Relaxed structures: R-3m CdCN2(01-12) on R-3c Al2O3(01-12)

4 cells of CdCN2(01-12) on 3 of Al2O3(01-12), with [01-1-1] along [01-1-1]; the film is strained by +0.8% and −3.0% in the plane and +1.9% along its normal. The learned potential PET-MAD placed the film on the substrate, for up to three pairs of terminations. DFT then relaxed up to 6 Å on each side of the interface, with the rest of the substrate held and the rest of the film rigid, and the same atoms of each slab alone.

The interface (60 Al, 28 C, 28 Cd, 56 N and 90 O atoms), relaxed in r2SCAN+rVV10:
262
Lattice="0 5.1145 0 -14.2472 0 0 0 0 50.4" pbc="T T F"
O -11.106 1.017 7.246
O -6.357 1.017 7.246
O -1.608 1.017 7.246
O -10.264 3.575 7.248
O -5.515 3.575 7.248
O -0.766 3.575 7.248
Al -9.633 0.123 7.655
Al -4.884 0.123 7.655
Al -0.135 0.123 7.655
Al -11.737 2.68 7.655
Al -6.988 2.68 7.655
Al -2.239 2.68 7.655
O -13.317 1.597 8.161
O -8.568 1.597 8.161
O -3.819 1.597 8.161
O -12.803 4.154 8.161
O -8.053 4.154 8.161
O -3.304 4.154 8.161
Al -11.89 0.474 8.936
Al -7.141 0.474 8.936
Al -2.392 0.474 8.936
Al -14.229 3.032 8.937
Al -9.48 3.032 8.937
Al -4.731 3.032 8.937
O -11.137 2.291 9.385
O -6.388 2.291 9.385
O -1.639 2.291 9.385
O -10.233 4.849 9.386
O -5.484 4.849 9.386
O -0.735 4.849 9.386
O -12.609 0.562 10.662
O -7.86 0.562 10.662
O -3.111 0.562 10.662
O -13.511 3.118 10.662
O -8.762 3.118 10.662
O -4.013 3.118 10.662
Al -11.872 2.348 11.048
Al -7.122 2.348 11.048
Al -2.373 2.348 11.048
Al -9.499 4.905 11.049
Al -4.75 4.905 11.049
Al -0.001 4.905 11.049
O -10.418 1.233 11.756
O -5.669 1.233 11.756
O -0.92 1.233 11.756
O -10.953 3.791 11.756
O -6.203 3.791 11.756
O -1.454 3.791 11.756
Al -11.873 0.119 12.464
Al -7.124 0.119 12.464
Al -2.374 0.119 12.464
Al -9.498 2.676 12.464
Al -4.749 2.676 12.464
Al 0 2.676 12.464
O -12.6 1.909 12.819
O -7.851 1.909 12.819
O -3.102 1.909 12.819
O -13.52 4.466 12.819
O -8.771 4.466 12.819
O -4.022 4.466 12.819
O -11.145 0.206 14.164
O -6.396 0.206 14.164
O -1.647 0.206 14.164
O -10.225 2.763 14.164
O -5.476 2.763 14.164
O -0.727 2.763 14.164
Al -11.873 1.996 14.519
Al -7.124 1.996 14.519
Al -2.374 1.996 14.519
Al -9.498 4.553 14.519
Al -4.749 4.553 14.519
Al 0 4.553 14.519
O -13.327 0.881 15.227
O -8.578 0.881 15.227
O -3.829 0.881 15.227
O -12.793 3.438 15.227
O -8.044 3.438 15.227
O -3.295 3.438 15.227
Al -9.498 2.323 15.935
Al -4.749 2.323 15.935
Al 0 2.323 15.935
Al -11.873 4.881 15.935
Al -7.124 4.881 15.935
Al -2.374 4.881 15.935
O -11.145 1.556 16.291
O -6.396 1.556 16.291
O -1.647 1.556 16.291
O -10.225 4.114 16.291
O -5.476 4.114 16.291
O -0.727 4.114 16.291
O -13.52 2.411 17.636
O -8.771 2.411 17.636
O -4.022 2.411 17.636
O -12.6 4.968 17.636
O -7.851 4.968 17.636
O -3.102 4.968 17.636
Al -11.873 1.643 17.991
Al -7.124 1.643 17.991
Al -2.374 1.643 17.991
Al -9.498 4.201 17.991
Al -4.749 4.201 17.991
Al 0 4.201 17.991
O -10.417 0.529 18.682
O -5.664 0.533 18.691
O -0.926 0.526 18.698
O -10.952 3.085 18.68
O -6.197 3.083 18.689
O -1.459 3.081 18.691
Al -9.504 1.966 19.395
Al -4.744 1.971 19.425
Al -0.008 1.964 19.419
Al -11.886 4.524 19.382
Al -7.119 4.528 19.379
Al -2.372 4.527 19.414
O -12.601 1.201 19.78
O -7.85 1.211 19.775
O -3.108 1.2 19.824
O -13.522 3.749 19.773
O -8.758 3.758 19.759
O -4.008 3.751 19.8
O -11.132 4.575 21.027
O -6.369 4.588 21.031
O -0.732 2.032 21.111
O -10.221 2.057 21.081
O -5.467 2.066 21.123
O -1.653 4.548 21.085
Al -9.51 3.819 21.449
Al -11.864 1.31 21.493
Al -7.139 1.345 21.475
Al -14.244 3.787 21.498
Al -4.736 3.829 21.514
Al -2.384 1.306 21.563
O -13.321 0.123 22.212
O -8.615 0.142 22.193
O -12.803 2.727 22.235
O -8.099 2.756 22.23
O -3.856 0.145 22.314
O -3.353 2.739 22.386
Al -11.803 4.221 22.709
Al -7.087 4.256 22.67
Al -2.251 4.213 22.806
Al -9.564 1.608 22.925
Al -4.896 1.61 22.99
Al -0.038 1.572 22.966
O -11.102 0.735 23.144
O -6.48 0.781 23.133
O -1.617 0.745 23.189
O -10.351 3.314 23.254
O -5.694 3.335 23.309
O -0.762 3.31 23.282
N -13.349 1.403 24.713
N -8.816 1.619 24.815
N -4.712 1.453 24.959
C -12.835 0.462 25.273
Cd -6.837 2.857 25.315
C -8.693 0.522 25.372
Cd -10.482 3.277 25.452
C -4.996 0.418 25.557
Cd -0.06 3.246 25.56
Cd -3.503 3.082 25.849
N -12.369 4.564 25.829
N -8.563 4.544 25.899
C -1.794 0.617 26.031
N -1.738 1.804 25.998
N -5.295 4.504 26.14
N -1.825 4.494 26.144
N -7.049 2.594 27.671
N -10.551 2.728 27.692
N -14.015 2.807 27.987
C -10.554 1.623 28.238
N -3.594 2.77 28.155
C -7.066 1.535 28.286
Cd -8.773 4.12 28.317
Cd -12.342 4.244 28.333
Cd -1.665 4.136 28.444
C -14.068 1.679 28.457
Cd -5.318 4.175 28.451
C -3.539 1.622 28.566
N -10.557 0.533 28.802
N -14.128 0.542 28.923
N -7.085 0.472 28.909
N -3.481 0.468 28.973
N -12.371 3.776 30.728
N -8.81 3.776 30.728
N -5.248 3.776 30.728
N -1.686 3.776 30.728
Cd -14.152 0.109 31.252
Cd -10.591 0.109 31.252
Cd -7.029 0.109 31.252
Cd -3.467 0.109 31.252
C -12.372 2.666 31.252
C -8.81 2.666 31.252
C -5.248 2.666 31.252
C -1.686 2.666 31.252
N -12.371 1.556 31.776
N -8.809 1.556 31.776
N -5.248 1.556 31.776
N -1.686 1.556 31.776
N -14.152 4.924 33.604
N -10.591 4.924 33.604
N -7.029 4.924 33.604
N -3.467 4.924 33.604
Cd -12.372 1.257 34.128
Cd -8.81 1.257 34.128
Cd -5.248 1.257 34.128
Cd -1.686 1.257 34.128
C -14.153 3.814 34.128
C -10.591 3.814 34.128
C -7.029 3.814 34.128
C -3.467 3.814 34.128
N -14.152 2.704 34.653
N -10.59 2.704 34.653
N -7.029 2.704 34.653
N -3.467 2.704 34.653
N -12.371 0.958 36.48
N -8.81 0.958 36.48
N -5.248 0.958 36.48
N -1.686 0.958 36.48
Cd -14.152 2.405 37.004
Cd -10.591 2.405 37.004
Cd -7.029 2.405 37.004
Cd -3.467 2.405 37.004
C -12.372 4.962 37.004
C -8.81 4.962 37.004
C -5.248 4.962 37.004
C -1.686 4.962 37.004
N -12.371 3.852 37.529
N -8.809 3.852 37.529
N -5.248 3.852 37.529
N -1.686 3.852 37.529
N -14.151 2.024 39.336
N -10.589 2.024 39.336
N -7.027 2.024 39.336
N -3.465 2.024 39.336
C -14.151 0.899 39.818
C -10.589 0.899 39.818
C -7.027 0.899 39.818
C -3.465 0.899 39.818
Cd -12.372 3.448 39.883
Cd -8.81 3.448 39.883
Cd -5.248 3.448 39.883
Cd -1.686 3.448 39.883
N -14.153 4.891 40.305
N -10.591 4.891 40.305
N -7.029 4.891 40.305
N -3.467 4.891 40.305
N -12.369 3.184 42.299
N -8.807 3.184 42.299
N -5.246 3.184 42.299
N -1.684 3.184 42.299
Cd -14.149 4.66 42.637
Cd -10.587 4.66 42.637
Cd -7.025 4.66 42.637
Cd -3.464 4.66 42.637
C -12.367 2.02 42.724
C -8.806 2.02 42.724
C -5.244 2.02 42.724
C -1.682 2.02 42.724
N -12.368 0.876 43.135
N -8.806 0.876 43.135
N -5.244 0.876 43.135
N -1.683 0.876 43.135

The strained slab of R-3m CdCN2(01-12) alone (28 C, 28 Cd and 56 N atoms), relaxed in r2SCAN+rVV10:
112
Lattice="0 5.1145 0 -14.2472 0 0 0 0 32" pbc="T T F"
N -12.36 1.684 6.963
N -8.799 1.684 6.963
N -5.237 1.684 6.963
N -1.675 1.684 6.963
C -12.361 0.548 7.402
C -8.799 0.548 7.402
C -5.237 0.548 7.402
C -1.675 0.548 7.402
Cd -14.142 3.02 7.485
Cd -10.58 3.02 7.485
Cd -7.018 3.02 7.485
Cd -3.456 3.02 7.485
N -12.362 4.504 7.847
N -8.8 4.504 7.847
N -5.238 4.504 7.847
N -1.676 4.504 7.847
N -14.143 2.762 9.796
N -10.582 2.762 9.796
N -7.02 2.762 9.796
N -3.458 2.762 9.796
Cd -12.362 4.209 10.249
Cd -8.801 4.209 10.249
Cd -5.239 4.209 10.249
Cd -1.677 4.209 10.249
C -14.143 1.644 10.297
C -10.582 1.644 10.297
C -7.02 1.644 10.297
C -3.458 1.644 10.297
N -14.143 0.523 10.794
N -10.582 0.523 10.794
N -7.02 0.523 10.794
N -3.458 0.523 10.794
N -12.363 3.806 12.599
N -8.801 3.806 12.599
N -5.239 3.806 12.599
N -1.678 3.806 12.599
Cd -14.144 0.139 13.124
Cd -10.582 0.139 13.124
Cd -7.02 0.139 13.124
Cd -3.459 0.139 13.124
C -12.363 2.696 13.124
C -8.802 2.696 13.124
C -5.24 2.696 13.124
C -1.678 2.696 13.124
N -12.363 1.586 13.648
N -8.801 1.586 13.648
N -5.239 1.586 13.648
N -1.677 1.586 13.648
N -14.144 4.954 15.476
N -10.582 4.954 15.476
N -7.02 4.954 15.476
N -3.459 4.954 15.476
Cd -12.363 1.287 16
Cd -8.801 1.287 16
Cd -5.24 1.287 16
Cd -1.678 1.287 16
C -14.144 3.844 16
C -10.582 3.844 16
C -7.021 3.844 16
C -3.459 3.844 16
N -14.144 2.734 16.524
N -10.582 2.734 16.524
N -7.02 2.734 16.524
N -3.458 2.734 16.524
N -12.363 0.988 18.352
N -8.801 0.988 18.352
N -5.239 0.988 18.352
N -1.678 0.988 18.352
Cd -14.144 2.435 18.876
Cd -10.582 2.435 18.876
Cd -7.02 2.435 18.876
Cd -3.459 2.435 18.876
C -12.363 4.992 18.876
C -8.802 4.992 18.876
C -5.24 4.992 18.876
C -1.678 4.992 18.876
N -12.363 3.882 19.401
N -8.801 3.882 19.401
N -5.239 3.882 19.401
N -1.677 3.882 19.401
N -14.142 2.054 21.207
N -10.581 2.054 21.207
N -7.019 2.054 21.207
N -3.457 2.054 21.207
C -14.142 0.929 21.69
C -10.581 0.929 21.69
C -7.019 0.929 21.69
C -3.457 0.929 21.69
Cd -12.363 3.478 21.754
Cd -8.802 3.478 21.754
Cd -5.24 3.478 21.754
Cd -1.678 3.478 21.754
N -14.144 4.921 22.177
N -10.582 4.921 22.177
N -7.021 4.921 22.177
N -3.459 4.921 22.177
N -12.361 3.214 24.171
N -8.799 3.214 24.171
N -5.237 3.214 24.171
N -1.675 3.214 24.171
Cd -14.141 4.69 24.508
Cd -10.579 4.69 24.508
Cd -7.017 4.69 24.508
Cd -3.455 4.69 24.508
C -12.359 2.05 24.596
C -8.797 2.05 24.596
C -5.236 2.05 24.596
C -1.674 2.05 24.596
N -12.36 0.906 25.006
N -8.798 0.906 25.006
N -5.236 0.906 25.006
N -1.674 0.906 25.006
